Relaxed structures from a DFT study of a vacancy of Pt beside a vacancy of Se in free-standing monolayer 1T-PtSe2

They can include metastable forms and reference structures, such as a clean host or a free molecule. Learned potentials proposed many of the starting structures, and made any amorphous part.

A slab (Pt24Se49, charge +2), relaxed in r2SCAN+rVV10:
73
Lattice="18.4222 0 0 -9.2111 15.9541 0 0 0 19" pbc="T T F"
Se 16.463 1.322 7.867
Se 5.467 13.718 8.004
Se 12.889 1.072 8.084
Se 14.723 4.312 8.144
Se 9.231 1.067 8.213
Se 11.046 4.29 8.181
Se -1.805 7.428 8.242
Se 5.5 7.371 8.23
Se 9.207 7.457 8.217
Se 12.893 7.517 8.226
Se 7.313 10.521 8.153
Se -0.013 10.622 8.228
Se 3.64 10.566 8.183
Se -3.705 10.688 8.242
Se 1.823 13.811 8.163
Se 5.541 1.079 8.329
Se 0.134 4.174 8.33
Se 7.343 4.234 8.259
Se 1.848 7.409 8.258
Se 11.001 10.796 8.28
Se -1.847 13.841 8.255
Se -5.537 13.938 8.309
Se 3.61 4.151 8.441
Se 8.99 14.043 8.366
Se 1.518 0.796 9.022
Pt 5.615 15.951 9.221
Pt 12.914 3.196 9.433
Pt 16.543 3.222 9.362
Pt 7.255 12.634 9.419
Pt 3.67 12.729 9.449
Pt 9.24 3.195 9.54
Pt -3.683 6.384 9.525
Pt 11.063 6.405 9.534
Pt 5.487 9.515 9.524
Pt -1.86 9.574 9.548
Pt 9.189 9.59 9.535
Pt 0.005 12.76 9.539
Pt 1.903 15.951 9.471
Pt 7.432 0.01 9.589
Pt 0.022 6.35 9.594
Pt 3.688 6.353 9.611
Pt 7.376 6.375 9.558
Pt -5.564 9.648 9.56
Pt 1.821 9.551 9.558
Pt -3.692 12.8 9.592
Pt 10.94 12.946 9.596
Pt 3.814 0.027 9.745
Pt 5.541 3.199 9.669
Pt 1.853 3.12 9.849
Se 7.669 14.943 10.225
Se 14.802 2.057 10.667
Se 3.833 14.889 10.702
Se 11.125 2.126 10.796
Se 12.901 5.298 10.829
Se 1.857 11.701 10.847
Se 5.472 11.652 10.803
Se 7.44 2.145 10.915
Se -1.848 5.251 10.86
Se 9.24 5.328 10.866
Se -3.726 8.522 10.852
Se -0.03 8.501 10.889
Se 3.667 8.488 10.886
Se 7.365 8.503 10.86
Se 11.033 8.54 10.87
Se -1.844 11.698 10.879
Se 9.109 11.726 10.856
Se -5.622 11.809 10.868
Se 0.092 14.893 10.858
Se -7.442 15.171 10.87
Se 1.839 5.305 10.952
Se 5.564 5.344 10.958
Se -3.558 14.89 10.972
Se 3.776 2.131 11.133

A slab (Pt24Se49, charge +2, net moment 2 μB), relaxed in r2SCAN+rVV10:
73
Lattice="18.4222 0 0 -9.2111 15.9541 0 0 0 19" pbc="T T F"
Se 9.21 13.487 7.892
Se -5.419 13.876 8.232
Se 5.414 13.875 8.229
Se 5.578 1.086 8.349
Se 9.208 1.088 8.333
Se 12.839 1.086 8.347
Se 9.209 7.46 8.329
Se -3.66 10.616 8.322
Se 3.655 10.616 8.321
Se 7.338 10.652 8.258
Se 11.079 10.653 8.259
Se -1.806 13.815 8.336
Se 1.8 13.815 8.335
Se 7.352 4.272 8.358
Se 11.065 4.272 8.358
Se -1.82 7.367 8.381
Se 1.815 7.367 8.381
Se 5.494 7.441 8.363
Se 12.923 7.441 8.363
Se -0.003 10.591 8.357
Se -0.002 4.055 8.538
Se 3.633 4.177 8.453
Se 14.786 4.176 8.454
Se 1.627 0.793 8.821
Se 16.79 0.793 8.817
Pt -7.39 12.859 9.438
Pt 7.385 12.859 9.436
Pt -5.531 9.602 9.639
Pt 5.526 9.602 9.639
Pt 9.208 9.625 9.588
Pt -3.658 12.757 9.629
Pt 3.653 12.757 9.628
Pt 5.532 3.191 9.713
Pt 9.209 3.209 9.674
Pt 12.885 3.191 9.712
Pt -0.003 6.287 9.732
Pt 3.681 6.339 9.703
Pt 14.736 6.34 9.703
Pt 7.365 6.406 9.673
Pt 11.052 6.406 9.673
Pt -1.844 9.525 9.671
Pt 1.839 9.525 9.671
Pt -0.003 12.728 9.678
Pt -5.387 15.935 9.68
Pt -1.808 15.95 9.668
Pt 1.802 15.95 9.667
Pt 5.382 15.935 9.677
Pt 1.837 3.058 9.853
Pt 16.58 3.059 9.851
Se -7.528 15.104 10.623
Se 7.522 15.104 10.62
Se 9.208 11.825 10.814
Se -5.6 11.799 10.891
Se 5.595 11.8 10.889
Se 7.39 2.131 11.002
Se 11.027 2.131 11.001
Se -1.859 5.225 11.046
Se 1.853 5.226 11.046
Se 5.55 5.327 11.034
Se 9.209 5.349 10.993
Se 12.867 5.326 11.033
Se -3.716 8.495 10.982
Se -0.003 8.453 11.004
Se 3.71 8.496 10.982
Se 7.391 8.567 10.954
Se 11.025 8.567 10.954
Se -1.859 11.659 10.99
Se 1.854 11.66 10.989
Se -3.609 14.852 10.997
Se -0.002 14.863 11.001
Se 3.605 14.852 10.995
Se 3.759 2.059 11.108
Se 14.658 2.058 11.108

A slab (Pt24Se49, charge +2), relaxed in r2SCAN+rVV10:
73
Lattice="18.4222 0 0 -9.2111 15.9541 0 0 0 19" pbc="T T F"
Se 9.208 13.398 7.879
Se 9.208 7.464 8.336
Se -3.66 10.617 8.349
Se 3.653 10.617 8.349
Se 7.333 10.663 8.283
Se 11.083 10.663 8.283
Se -5.42 13.869 8.263
Se 5.413 13.869 8.262
Se 5.577 1.085 8.369
Se 9.208 1.085 8.35
Se 12.838 1.085 8.368
Se 7.348 4.27 8.373
Se 11.067 4.27 8.372
Se -1.822 7.37 8.394
Se 1.816 7.37 8.394
Se 5.494 7.439 8.373
Se 12.922 7.439 8.373
Se -0.003 10.594 8.374
Se -1.806 13.816 8.359
Se 1.799 13.816 8.359
Se 3.616 4.173 8.5
Se 14.799 4.172 8.499
Se -0.003 4.036 8.557
Se 1.612 0.76 8.843
Se 16.803 0.76 8.841
Pt -7.39 12.857 9.464
Pt 7.383 12.857 9.462
Pt 9.208 9.629 9.598
Pt 5.535 3.195 9.733
Pt 9.208 3.209 9.687
Pt 12.881 3.195 9.732
Pt -0.003 6.283 9.735
Pt 3.688 6.352 9.719
Pt 7.367 6.409 9.682
Pt 11.048 6.409 9.681
Pt 14.728 6.351 9.718
Pt -1.843 9.524 9.691
Pt 1.836 9.524 9.691
Pt -5.535 9.605 9.659
Pt 5.528 9.605 9.658
Pt -0.003 12.727 9.701
Pt -3.656 12.753 9.658
Pt 3.65 12.753 9.658
Pt -5.387 15.925 9.702
Pt -1.808 15.95 9.69
Pt 1.801 15.95 9.689
Pt 5.38 15.925 9.701
Pt 1.857 3.045 9.863
Pt 16.56 3.045 9.862
Se -7.525 15.09 10.649
Se 7.518 15.091 10.647
Se 9.207 11.823 10.829
Se -5.587 11.784 10.927
Se 5.581 11.785 10.927
Se 7.39 2.136 11.017
Se 11.026 2.136 11.017
Se -1.861 5.218 11.044
Se 1.855 5.218 11.044
Se 9.208 5.352 11.006
Se -0.003 8.44 11.018
Se -3.705 8.486 11.008
Se 3.699 8.487 11.008
Se 7.393 8.567 10.964
Se 11.023 8.567 10.964
Se -1.854 11.652 11.014
Se 1.847 11.653 11.014
Se -3.606 14.85 11.022
Se -0.003 14.864 11.023
Se 3.599 14.85 11.021
Se 3.759 2.051 11.121
Se 14.656 2.051 11.121
Se 5.556 5.337 11.052
Se 12.86 5.336 11.052

A slab (Pt24Se49, charge +2), relaxed in r2SCAN+rVV10:
73
Lattice="18.4222 0 0 -9.2111 15.9541 0 0 0 19" pbc="T T F"
Se 1.877 1.243 7.83
Se 5.442 1.028 8.042
Se -0.056 4.302 7.964
Se 3.676 4.276 8.009
Se 1.844 7.486 8.022
Se -5.594 13.754 8.044
Se 9.194 1.039 8.104
Se 12.962 1.049 8.131
Se 16.465 1.163 8.093
Se 7.361 4.239 8.072
Se 11.062 4.222 8.102
Se 14.723 4.262 8.096
Se 12.891 7.424 8.093
Se -1.858 7.474 8.053
Se 5.549 7.477 8.06
Se 9.213 7.454 8.106
Se -3.693 10.627 8.085
Se 11.053 10.608 8.137
Se 0.003 10.663 8.075
Se 3.72 10.691 8.096
Se -1.87 13.826 8.079
Se 1.881 13.841 8.112
Se 7.442 10.762 8.19
Se 5.627 13.855 8.211
Se 9.273 14.178 8.58
Pt 1.813 3.24 9.209
Pt 3.511 0.005 9.259
Pt -1.853 3.241 9.331
Pt 5.47 3.183 9.336
Pt -0.001 6.41 9.337
Pt 3.679 6.38 9.336
Pt 11.078 0.012 9.426
Pt 9.194 3.17 9.418
Pt 12.926 3.192 9.431
Pt -3.675 6.372 9.399
Pt 7.357 6.373 9.403
Pt 11.053 6.36 9.421
Pt 12.907 9.544 9.433
Pt -1.838 9.587 9.4
Pt 1.857 9.596 9.382
Pt 5.55 9.597 9.422
Pt -3.718 12.759 9.394
Pt -0.002 12.785 9.402
Pt -1.909 15.952 9.391
Pt 14.859 0.028 9.529
Pt 9.222 9.559 9.477
Pt 11.065 12.677 9.483
Pt 3.715 12.787 9.468
Pt 7.391 12.83 9.669
Se -7.771 14.975 10.405
Se 3.538 2.123 10.605
Se 1.803 5.282 10.645
Se 7.294 2.134 10.696
Se 11.064 2.14 10.745
Se -1.78 5.311 10.708
Se 5.493 5.295 10.688
Se 9.193 5.302 10.734
Se -3.658 8.488 10.731
Se 0.021 8.516 10.699
Se 3.693 8.488 10.682
Se -1.852 11.722 10.72
Se 1.84 11.71 10.729
Se -3.842 14.917 10.667
Se -0.029 14.919 10.721
Se 14.831 2.197 10.795
Se 12.906 5.313 10.753
Se 7.359 8.484 10.754
Se 11.066 8.463 10.769
Se -5.504 11.658 10.76
Se 5.515 11.664 10.807
Se 3.685 14.901 10.814
Se 9.257 11.635 10.891
Se 6.91 14.729 11.17

A slab (Pt24Se49, charge +2, net moment 4 μB), relaxed in r2SCAN+rVV10:
73
Lattice="18.4222 0 0 -9.2111 15.9541 0 0 0 19" pbc="T T F"
Se 1.964 1.256 7.829
Se 3.744 4.315 8.038
Se 5.487 1.041 8.104
Se -0.068 4.273 8.065
Se -1.855 7.462 8.131
Se 1.85 7.483 8.1
Se 5.556 7.5 8.145
Se -5.558 13.746 8.067
Se -1.854 13.823 8.148
Se 9.201 1.038 8.203
Se 12.933 1.051 8.23
Se 16.501 1.11 8.222
Se 7.378 4.249 8.15
Se 11.04 4.228 8.185
Se 14.682 4.266 8.153
Se 12.891 7.427 8.165
Se 9.215 7.462 8.178
Se -3.675 10.614 8.153
Se 11.071 10.597 8.186
Se 0.01 10.656 8.161
Se 3.718 10.686 8.182
Se 1.875 13.839 8.213
Se 7.442 10.773 8.262
Se 5.598 13.857 8.294
Se 9.301 14.18 8.594
Pt 3.541 0.005 9.281
Pt 1.808 3.221 9.257
Pt -1.846 3.216 9.43
Pt 5.485 3.186 9.412
Pt 0.002 6.394 9.414
Pt 3.697 6.39 9.41
Pt 11.053 0.006 9.538
Pt 9.191 3.175 9.512
Pt 12.905 3.198 9.52
Pt 7.364 6.384 9.478
Pt 11.051 6.368 9.496
Pt 14.74 6.367 9.474
Pt -5.504 9.542 9.501
Pt -1.83 9.575 9.479
Pt 1.86 9.588 9.468
Pt 5.56 9.61 9.504
Pt 9.234 9.57 9.539
Pt 11.096 12.68 9.504
Pt -3.705 12.753 9.45
Pt -0.005 12.778 9.49
Pt -1.907 15.949 9.472
Pt 14.773 0.025 9.614
Pt 3.709 12.781 9.555
Pt 7.419 12.858 9.71
Se -7.734 14.981 10.419
Se 3.552 2.111 10.647
Se 1.822 5.251 10.676
Se -3.852 14.912 10.72
Se 7.294 2.127 10.791
Se 11.048 2.141 10.85
Se -1.79 5.295 10.762
Se 5.503 5.299 10.761
Se 9.194 5.314 10.814
Se 12.898 5.323 10.832
Se -3.654 8.481 10.809
Se 0.026 8.499 10.78
Se 3.703 8.493 10.77
Se 7.376 8.5 10.83
Se 11.072 8.477 10.839
Se -5.497 11.663 10.813
Se -1.859 11.712 10.799
Se 1.839 11.702 10.823
Se -0.051 14.909 10.815
Se 14.792 2.197 10.876
Se 5.545 11.692 10.876
Se 9.29 11.662 10.932
Se 3.673 14.899 10.907
Se 7.067 14.815 11.171

A slab (Pt24Se49), relaxed in r2SCAN+rVV10:
73
Lattice="18.4222 0 0 -9.2111 15.9541 0 0 0 19" pbc="T T F"
Se 9.208 13.448 7.881
Se 7.334 10.642 8.317
Se 11.084 10.643 8.318
Se -5.433 13.868 8.268
Se 5.429 13.867 8.268
Se 5.577 1.095 8.388
Se 9.209 1.095 8.384
Se 12.841 1.095 8.387
Se 7.364 4.27 8.423
Se 11.055 4.27 8.423
Se -1.832 7.374 8.408
Se 1.828 7.374 8.408
Se 5.507 7.431 8.415
Se 9.209 7.445 8.398
Se 12.911 7.432 8.415
Se -3.676 10.612 8.361
Se -0.002 10.6 8.37
Se 3.671 10.611 8.361
Se -1.812 13.824 8.359
Se 1.807 13.824 8.358
Se -0.002 4.079 8.531
Se 3.664 4.198 8.455
Se 14.755 4.198 8.455
Se 1.627 0.832 8.816
Se 16.793 0.83 8.815
Pt -7.389 12.847 9.474
Pt 7.383 12.845 9.474
Pt 9.209 9.62 9.64
Pt 9.209 3.203 9.739
Pt -0.002 6.297 9.741
Pt 3.668 6.337 9.748
Pt 14.75 6.337 9.747
Pt 7.363 6.398 9.741
Pt 11.055 6.399 9.74
Pt -1.843 9.533 9.694
Pt 1.838 9.533 9.694
Pt -5.533 9.598 9.693
Pt 5.528 9.597 9.693
Pt -0.002 12.735 9.694
Pt -3.665 12.758 9.656
Pt 3.66 12.757 9.655
Pt -5.413 15.942 9.696
Pt 5.41 15.942 9.695
Pt -1.816 15.951 9.703
Pt 1.812 15.951 9.703
Pt 1.808 3.065 9.847
Pt 16.61 3.067 9.846
Pt 5.523 3.188 9.758
Pt 12.896 3.188 9.757
Se -7.559 15.101 10.607
Se 7.555 15.1 10.606
Se 9.208 11.83 10.835
Se -5.578 11.795 10.948
Se 5.572 11.794 10.948
Se -3.686 8.495 11.034
Se -0.003 8.462 11.021
Se 3.681 8.496 11.034
Se 7.386 8.567 11.009
Se 11.032 8.567 11.009
Se -1.852 11.667 11.008
Se 1.847 11.667 11.008
Se -3.626 14.852 11.019
Se -0.002 14.86 11.027
Se 3.622 14.852 11.018
Se 3.724 2.066 11.119
Se 7.381 2.118 11.056
Se 11.038 2.118 11.055
Se 14.694 2.066 11.118
Se -1.837 5.238 11.076
Se 1.832 5.238 11.077
Se 5.529 5.321 11.08
Se 9.209 5.339 11.065
Se 12.889 5.321 11.079

A slab (Pt24Se49, net moment 2 μB), relaxed in r2SCAN+rVV10:
73
Lattice="18.4222 0 0 -9.2111 15.9541 0 0 0 19" pbc="T T F"
Se 9.211 13.452 7.893
Se 9.211 1.093 8.341
Se -3.67 10.607 8.346
Se 3.67 10.607 8.346
Se 7.338 10.665 8.305
Se 11.085 10.665 8.305
Se -1.807 13.812 8.334
Se 1.807 13.812 8.334
Se -5.427 13.864 8.262
Se 5.427 13.864 8.263
Se 5.587 1.089 8.36
Se 12.835 1.089 8.36
Se 3.738 4.233 8.389
Se 14.684 4.233 8.389
Se 7.372 4.285 8.367
Se 11.051 4.285 8.367
Se -1.823 7.356 8.403
Se 1.823 7.356 8.403
Se 5.512 7.453 8.382
Se 9.211 7.474 8.354
Se 12.911 7.453 8.383
Se 0 10.585 8.353
Se 0 4.012 8.621
Se 1.632 0.803 8.86
Se 16.79 0.802 8.859
Pt -7.383 12.857 9.477
Pt 7.383 12.857 9.477
Pt 9.211 9.633 9.62
Pt -3.655 12.751 9.643
Pt 3.655 12.751 9.643
Pt 5.559 3.194 9.717
Pt 9.211 3.21 9.685
Pt 12.863 3.194 9.717
Pt 3.693 6.343 9.716
Pt 14.73 6.342 9.716
Pt 7.373 6.412 9.693
Pt 11.049 6.412 9.693
Pt -1.839 9.52 9.679
Pt 1.839 9.52 9.679
Pt -5.533 9.604 9.674
Pt 5.533 9.604 9.673
Pt 0 12.723 9.674
Pt -5.381 15.938 9.695
Pt -1.803 15.946 9.671
Pt 1.804 15.946 9.672
Pt 5.381 15.938 9.695
Pt 0 6.277 9.753
Pt 1.859 3.036 9.906
Pt 16.563 3.036 9.905
Se -7.519 15.099 10.638
Se 7.519 15.099 10.637
Se 9.211 11.835 10.839
Se -5.569 11.794 10.942
Se 5.569 11.794 10.942
Se 7.401 2.116 11.02
Se 11.022 2.116 11.02
Se 5.558 5.325 11.038
Se 9.211 5.342 11.013
Se 12.864 5.325 11.039
Se -3.689 8.492 11.018
Se 0 8.453 11.01
Se 3.689 8.492 11.018
Se 7.392 8.569 10.982
Se 11.03 8.569 10.982
Se -1.845 11.656 10.992
Se 1.845 11.656 10.992
Se -3.597 14.845 11.004
Se 3.597 14.845 11.004
Se 0 14.852 11.001
Se 3.798 2.067 11.107
Se 14.625 2.067 11.107
Se -1.876 5.228 11.052
Se 1.877 5.229 11.052

A slab (Pt24Se49), relaxed in r2SCAN+rVV10:
73
Lattice="18.4222 0 0 -9.2111 15.9541 0 0 0 19" pbc="T T F"
Se 1.991 1.319 7.786
Se -5.539 13.733 8.048
Se 5.49 1.059 8.093
Se -0.091 4.259 8.148
Se 3.712 4.317 8.088
Se -1.842 13.828 8.145
Se 9.201 1.066 8.194
Se 11.055 4.236 8.226
Se 7.369 4.263 8.177
Se 9.203 7.443 8.21
Se 12.883 7.419 8.199
Se -1.862 7.455 8.186
Se 1.834 7.46 8.162
Se 5.537 7.473 8.182
Se -3.675 10.601 8.165
Se 0.011 10.648 8.179
Se 11.071 10.562 8.19
Se 3.72 10.682 8.214
Se 1.879 13.845 8.234
Se 12.964 1.063 8.306
Se 14.738 4.269 8.265
Se 7.428 10.735 8.258
Se 5.599 13.904 8.366
Se 9.333 14.081 8.513
Se 16.88 0.937 8.924
Pt 3.544 0 9.243
Pt 1.839 3.242 9.269
Pt 5.477 3.187 9.424
Pt -3.694 12.753 9.444
Pt 7.304 0.003 9.458
Pt 9.189 3.183 9.528
Pt -3.686 6.391 9.544
Pt -0.017 6.384 9.479
Pt 3.669 6.382 9.479
Pt 7.352 6.38 9.52
Pt 11.045 6.37 9.538
Pt -5.506 9.543 9.522
Pt -1.832 9.579 9.508
Pt 1.854 9.586 9.499
Pt 5.551 9.613 9.535
Pt -7.309 12.663 9.487
Pt -0.002 12.779 9.499
Pt 11.039 0.011 9.555
Pt 12.905 3.21 9.587
Pt 16.558 3.192 9.555
Pt 9.228 9.564 9.552
Pt 3.708 12.787 9.584
Pt 7.447 12.85 9.687
Pt 14.739 0.01 9.758
Se -7.743 14.989 10.31
Se 3.555 2.08 10.641
Se -3.842 14.906 10.706
Se 7.291 2.121 10.786
Se 1.806 5.26 10.766
Se 5.492 5.29 10.803
Se 0.017 8.514 10.821
Se 3.692 8.508 10.815
Se -5.477 11.674 10.82
Se -1.856 11.724 10.808
Se 1.831 11.702 10.841
Se -0.067 14.907 10.82
Se 11.029 2.139 10.871
Se -1.826 5.348 10.855
Se 9.187 5.312 10.855
Se 12.886 5.347 10.89
Se -3.66 8.516 10.851
Se 7.368 8.506 10.855
Se 11.068 8.488 10.863
Se 5.572 11.723 10.886
Se 9.3 11.666 10.915
Se 3.6 14.887 10.949
Se 14.753 2.201 10.972
Se 7.17 14.792 11.214

A slab (Pt24Se49, net moment 4 μB), relaxed in r2SCAN+rVV10:
73
Lattice="18.4222 0 0 -9.2111 15.9541 0 0 0 19" pbc="T T F"
Se 9.122 13.732 8.014
Se 12.872 1.078 8.13
Se 14.628 4.32 8.103
Se 7.343 10.595 8.129
Se 1.825 13.808 8.149
Se 5.468 13.797 8.084
Se 5.564 1.076 8.23
Se 9.224 1.08 8.172
Se 16.579 1.056 8.211
Se 3.737 4.211 8.232
Se 7.374 4.258 8.202
Se 11.045 4.285 8.172
Se -1.822 7.392 8.198
Se 1.839 7.375 8.207
Se 5.519 7.416 8.192
Se 9.212 7.466 8.184
Se 12.894 7.489 8.197
Se -3.69 10.642 8.179
Se -0.003 10.599 8.173
Se 3.666 10.588 8.16
Se 11.047 10.711 8.185
Se -1.823 13.822 8.177
Se -5.484 13.895 8.169
Se 0.076 4.082 8.364
Se 1.563 0.797 8.825
Pt 7.329 12.751 9.395
Pt -7.43 12.892 9.42
Pt 5.498 15.933 9.419
Pt 16.578 3.112 9.526
Pt 9.229 3.198 9.512
Pt 12.892 3.196 9.474
Pt 0.008 6.309 9.545
Pt 3.691 6.335 9.533
Pt 7.378 6.389 9.518
Pt 11.056 6.406 9.509
Pt 14.726 6.37 9.5
Pt -1.848 9.543 9.495
Pt 1.833 9.527 9.5
Pt -5.545 9.623 9.512
Pt 5.515 9.556 9.493
Pt 9.207 9.607 9.483
Pt 0.004 12.736 9.493
Pt 3.664 12.735 9.459
Pt -3.672 12.773 9.498
Pt -1.793 15.949 9.516
Pt 1.852 15.944 9.474
Pt 3.809 0.005 9.601
Pt 5.561 3.188 9.569
Pt 1.85 3.064 9.761
Se 7.411 14.922 10.6
Se -7.513 15.131 10.624
Se 11.078 2.111 10.813
Se 14.72 2.083 10.784
Se -1.867 5.234 10.815
Se 9.228 5.329 10.836
Se 12.886 5.314 10.824
Se -3.701 8.512 10.826
Se -0.015 8.473 10.825
Se 3.681 8.481 10.829
Se 7.379 8.532 10.817
Se 11.04 8.549 10.829
Se -1.844 11.675 10.817
Se 1.844 11.667 10.81
Se 5.519 11.709 10.785
Se -5.586 11.805 10.797
Se 9.182 11.772 10.761
Se 0.039 14.864 10.82
Se 3.687 14.858 10.78
Se 7.42 2.115 10.864
Se 1.863 5.267 10.873
Se 5.557 5.323 10.87
Se -3.583 14.862 10.87
Se 3.789 2.102 10.986

A slab (Pt24Se49, charge +1, net moment 1 μB), relaxed in r2SCAN+rVV10:
73
Lattice="18.4222 0 0 -9.2111 15.9541 0 0 0 19" pbc="T T F"
Se 9.209 13.422 7.877
Se 7.334 10.653 8.3
Se 11.083 10.653 8.301
Se -5.425 13.87 8.265
Se 5.419 13.869 8.263
Se 5.578 1.09 8.377
Se 9.208 1.091 8.365
Se 12.838 1.09 8.376
Se 7.356 4.271 8.396
Se 11.061 4.271 8.397
Se -1.827 7.372 8.401
Se 1.821 7.371 8.402
Se 5.5 7.435 8.394
Se 12.917 7.435 8.394
Se 9.209 7.455 8.368
Se -3.668 10.614 8.355
Se -0.003 10.596 8.372
Se 3.662 10.614 8.354
Se -1.809 13.819 8.358
Se 1.803 13.819 8.358
Se -0.003 4.055 8.549
Se 3.642 4.186 8.47
Se 14.778 4.183 8.474
Se 1.623 0.792 8.835
Se 16.793 0.791 8.829
Pt -7.39 12.855 9.467
Pt 7.384 12.854 9.465
Pt 9.208 9.625 9.62
Pt 5.528 3.191 9.743
Pt 9.208 3.207 9.711
Pt 12.889 3.191 9.744
Pt -0.003 6.289 9.74
Pt 3.677 6.343 9.731
Pt 14.739 6.343 9.732
Pt 7.365 6.403 9.711
Pt 11.052 6.403 9.712
Pt -1.843 9.528 9.692
Pt 1.837 9.528 9.692
Pt -5.534 9.602 9.676
Pt 5.529 9.602 9.675
Pt -0.003 12.731 9.697
Pt -3.66 12.755 9.656
Pt 3.654 12.755 9.656
Pt -5.395 15.935 9.7
Pt 5.39 15.935 9.699
Pt -1.811 15.951 9.695
Pt 1.805 15.951 9.695
Pt 1.829 3.054 9.862
Pt 16.587 3.056 9.86
Se -7.534 15.099 10.635
Se 7.53 15.101 10.63
Se 9.207 11.83 10.832
Se -5.585 11.792 10.935
Se 5.58 11.792 10.934
Se 7.386 2.128 11.034
Se 11.031 2.128 11.035
Se 9.208 5.345 11.035
Se -3.697 8.491 11.019
Se -0.003 8.45 11.019
Se 3.692 8.491 11.019
Se 7.389 8.567 10.987
Se 11.027 8.567 10.987
Se -1.853 11.66 11.01
Se 1.847 11.66 11.01
Se -3.612 14.851 11.02
Se -0.003 14.862 11.024
Se 3.608 14.851 11.019
Se 3.747 2.06 11.122
Se 14.671 2.058 11.123
Se -1.851 5.228 11.062
Se 1.846 5.229 11.062
Se 5.542 5.328 11.063
Se 12.875 5.328 11.064

A slab (Pt24Se49, charge +1, net moment 1 μB), relaxed in r2SCAN+rVV10:
73
Lattice="18.4222 0 0 -9.2111 15.9541 0 0 0 19" pbc="T T F"
Se 1.988 1.283 7.788
Se -0.066 4.285 8.034
Se 3.699 4.29 8.043
Se 5.479 1.039 8.074
Se 7.373 4.253 8.121
Se 12.889 7.423 8.145
Se -1.861 7.465 8.114
Se 1.843 7.475 8.082
Se 5.548 7.476 8.114
Se -3.684 10.62 8.126
Se 0.007 10.657 8.129
Se -5.565 13.753 8.055
Se -1.855 13.828 8.124
Se 12.958 1.05 8.22
Se 9.2 1.05 8.157
Se 11.062 4.229 8.167
Se 14.725 4.263 8.18
Se 9.214 7.454 8.157
Se 11.06 10.6 8.166
Se 3.718 10.687 8.155
Se 7.438 10.754 8.226
Se 1.878 13.842 8.184
Se 16.581 1.096 8.307
Se 5.607 13.869 8.291
Se 9.292 14.174 8.576
Pt 1.837 3.24 9.225
Pt 3.543 0.009 9.263
Pt 7.308 0 9.437
Pt 5.484 3.187 9.376
Pt 16.557 3.221 9.411
Pt -0.006 6.398 9.396
Pt 3.678 6.378 9.396
Pt 1.856 9.589 9.438
Pt -3.708 12.758 9.426
Pt 11.057 0.009 9.501
Pt 9.196 3.178 9.476
Pt 12.916 3.198 9.509
Pt -3.678 6.38 9.47
Pt 7.36 6.379 9.457
Pt 11.052 6.367 9.48
Pt -5.511 9.548 9.476
Pt -1.835 9.583 9.452
Pt 5.552 9.603 9.473
Pt 9.228 9.567 9.516
Pt 11.084 12.685 9.488
Pt -0.003 12.78 9.459
Pt 3.71 12.783 9.532
Pt 14.797 0.015 9.633
Pt 7.416 12.841 9.69
Se -7.745 14.994 10.38
Se 3.556 2.114 10.622
Se 7.296 2.133 10.745
Se 1.804 5.272 10.695
Se 5.497 5.296 10.739
Se 3.695 8.492 10.74
Se -3.837 14.91 10.703
Se 11.048 2.141 10.812
Se -1.795 5.324 10.77
Se 9.193 5.311 10.794
Se 12.899 5.33 10.822
Se -3.661 8.503 10.787
Se 0.019 8.51 10.754
Se 7.366 8.496 10.801
Se 11.07 8.478 10.815
Se -5.499 11.671 10.789
Se -1.856 11.719 10.769
Se 1.835 11.7 10.791
Se 5.542 11.682 10.847
Se -0.047 14.909 10.785
Se 14.806 2.195 10.867
Se 9.28 11.656 10.908
Se 3.651 14.897 10.885
Se 7.014 14.748 11.212

A slab (Pt24Se49, charge +1, net moment 3 μB), relaxed in r2SCAN+rVV10:
73
Lattice="18.4222 0 0 -9.2111 15.9541 0 0 0 19" pbc="T T F"
Se 9.212 13.512 7.919
Se -5.425 13.871 8.23
Se 5.425 13.87 8.229
Se 5.585 1.084 8.326
Se 9.211 1.089 8.301
Se 12.838 1.084 8.326
Se 7.37 4.286 8.322
Se 11.053 4.286 8.322
Se 5.506 7.457 8.345
Se 9.212 7.48 8.312
Se 12.917 7.457 8.345
Se -3.662 10.61 8.308
Se 0 10.577 8.332
Se 3.663 10.61 8.309
Se 7.346 10.662 8.261
Se 11.076 10.664 8.261
Se -1.805 13.805 8.307
Se 1.806 13.805 8.307
Se 3.733 4.23 8.358
Se 14.69 4.23 8.357
Se -1.818 7.353 8.373
Se 1.819 7.353 8.373
Se 0.001 4.015 8.597
Se 1.636 0.8 8.854
Se 16.787 0.8 8.852
Pt -7.385 12.864 9.453
Pt 7.386 12.863 9.451
Pt 9.212 3.211 9.641
Pt 7.372 6.413 9.65
Pt 11.051 6.413 9.65
Pt -5.529 9.603 9.632
Pt 5.53 9.603 9.633
Pt 9.211 9.632 9.589
Pt 0 12.72 9.648
Pt -3.653 12.752 9.613
Pt 3.654 12.752 9.613
Pt -1.8 15.945 9.637
Pt 1.801 15.944 9.637
Pt 5.563 3.194 9.677
Pt 12.86 3.194 9.677
Pt 0 6.277 9.732
Pt 3.694 6.338 9.681
Pt 14.729 6.338 9.681
Pt -1.841 9.516 9.653
Pt 1.841 9.517 9.653
Pt -5.374 15.939 9.673
Pt 5.375 15.939 9.672
Pt 1.865 3.041 9.877
Pt 16.558 3.041 9.877
Se -7.504 15.101 10.645
Se 7.505 15.101 10.643
Se 9.211 11.827 10.828
Se 7.393 8.566 10.947
Se 11.03 8.567 10.946
Se -5.587 11.802 10.892
Se 5.588 11.803 10.891
Se 7.405 2.118 10.979
Se 11.018 2.118 10.979
Se -1.881 5.229 11.026
Se 1.882 5.229 11.027
Se 5.565 5.322 11
Se 9.212 5.344 10.965
Se 12.858 5.322 11
Se -3.709 8.496 10.972
Se 0 8.453 10.986
Se 3.71 8.496 10.972
Se -1.85 11.656 10.966
Se 1.851 11.656 10.966
Se -3.59 14.847 10.977
Se 3.592 14.847 10.977
Se 0 14.854 10.969
Se 3.808 2.072 11.081
Se 14.615 2.072 11.08
